Relaxed point defects in Ni3Ir2 (I4/mmm)

Each is one defect in a periodic cell, named by the atoms that it adds and removes. Nearby atoms may have rearranged, and its site needn't be the most stable one. Unless it was free, the lattice is the bulk crystal's, which may come from another functional.

One Ni vacancy (Ir24Ni35, net moment 15.7 μB), relaxed in r2SCAN:
59
Lattice="5.2724 7.9086 0 5.2724 -7.9086 0 -1.3181 3.9543 -8.7215" pbc="T T T"
Ni 3.951 -1.326 -8.716
Ni 1.307 1.331 -8.712
Ni 6.603 1.332 -8.708
Ni -1.315 3.951 -8.717
Ni 1.302 6.576 -8.708
Ni 3.957 6.588 -8.72
Ni 6.607 6.576 -8.712
Ni 3.957 9.235 -8.714
Ir 5.246 -2.663 -6.904
Ir 2.637 0.002 -6.939
Ir 5.27 0.002 -6.939
Ir 2.633 2.644 -6.947
Ir 5.274 2.642 -6.943
Ir -0.024 2.663 -6.904
Ir 7.934 2.663 -6.906
Ir 7.933 5.245 -6.908
Ir 2.634 5.267 -6.944
Ir 5.276 5.267 -6.942
Ir 2.637 7.906 -6.939
Ir 5.273 7.906 -6.938
Ni 3.954 -1.302 -5.187
Ni 6.579 -1.332 -5.191
Ni 1.306 1.333 -5.191
Ni 3.954 1.33 -5.185
Ni 6.602 1.332 -5.191
Ni 1.333 3.957 -5.184
Ni 3.955 3.953 -5.182
Ni 6.576 3.951 -5.184
Ni 3.956 6.578 -5.184
Ni 6.602 6.575 -5.19
Ni 3.955 9.21 -5.187
Ni 5.261 -5.251 -3.565
Ni 2.647 -2.651 -3.568
Ni 5.262 -2.645 -3.564
Ni 7.923 2.652 -3.568
Ni 2.633 0.004 -3.545
Ni 5.273 0.004 -3.544
Ni 7.907 -0.003 -3.545
Ni 2.633 2.642 -3.535
Ni 5.273 2.638 -3.533
Ni 2.636 5.267 -3.535
Ni 5.273 5.261 -3.531
Ni 5.274 7.905 -3.543
Ir 3.952 -3.951 -1.794
Ir 6.588 -3.951 -1.774
Ir 1.323 -1.324 -1.792
Ir 3.953 -1.32 -1.791
Ir 6.588 -1.321 -1.788
Ir 1.312 1.323 -1.791
Ir 3.952 1.315 -1.782
Ir 6.597 1.32 -1.788
Ir 9.228 1.321 -1.795
Ir 6.598 3.95 -1.775
Ir 3.952 3.951 -1.766
Ir 3.956 6.592 -1.785
Ni 5.269 -2.634 -0.001
Ni 2.621 0.003 -0.002
Ni 5.276 0.003 -0.008
Ni 7.917 -0.003 -0.002

One Ir vacancy (Ir23Ni36, net moment 18.3 μB), relaxed in r2SCAN:
59
Lattice="5.2724 7.9086 0 5.2724 -7.9086 0 -1.3181 3.9543 -8.7215" pbc="T T T"
Ni 6.593 1.323 -8.72
Ni 1.32 6.586 -8.719
Ni 3.951 6.584 -8.718
Ni 3.952 9.228 -8.719
Ir 2.635 0.001 -6.963
Ir 2.636 2.628 -6.956
Ir 7.908 5.282 -6.959
Ir 5.279 7.907 -6.95
Ir 5.272 -2.634 -6.942
Ir 5.267 0.001 -6.95
Ir 0 2.633 -6.942
Ir 5.273 2.635 -6.94
Ir 7.909 2.64 -6.943
Ir 2.635 5.268 -6.939
Ir 5.273 5.273 -6.94
Ir 2.636 7.908 -6.939
Ni 3.958 -3.961 -5.184
Ni 3.952 -1.336 -5.182
Ni 6.586 -1.323 -5.177
Ni 1.316 1.325 -5.184
Ni 3.953 1.313 -5.188
Ni 6.595 1.322 -5.177
Ni 6.6 3.946 -5.186
Ni 1.299 3.961 -5.185
Ni 3.961 3.961 -5.188
Ni 3.955 6.595 -5.181
Ni 6.598 6.583 -5.185
Ni 3.954 9.242 -5.174
Ni 5.246 -5.236 -3.498
Ni 2.665 -2.675 -3.5
Ni 5.238 -2.673 -3.497
Ni 2.633 -0.005 -3.544
Ni 5.271 -0.006 -3.542
Ni 7.906 0.005 -3.541
Ni 2.634 2.638 -3.545
Ni 5.27 2.635 -3.542
Ni 7.939 2.676 -3.498
Ni 2.634 5.271 -3.543
Ni 5.279 5.274 -3.541
Ni 5.278 7.914 -3.542
Ir 6.58 -3.953 -1.775
Ir 3.954 -1.368 -1.775
Ir 1.336 -1.334 -1.783
Ir 6.574 -1.335 -1.784
Ir 1.303 1.334 -1.781
Ir 3.954 1.283 -1.784
Ir 6.607 1.334 -1.784
Ir 9.227 1.366 -1.776
Ir 3.955 3.954 -1.78
Ir 6.601 3.953 -1.775
Ir 3.954 6.625 -1.785
Ni 5.262 -5.252 -0.032
Ni 2.646 -2.655 -0.032
Ni 5.262 -2.653 -0.03
Ni 0.004 0.001 -0.002
Ni 2.633 -0.001 -0.001
Ni 5.276 -0.001 0
Ni 7.903 0.001 -0.003
Ni 7.919 2.654 -0.033
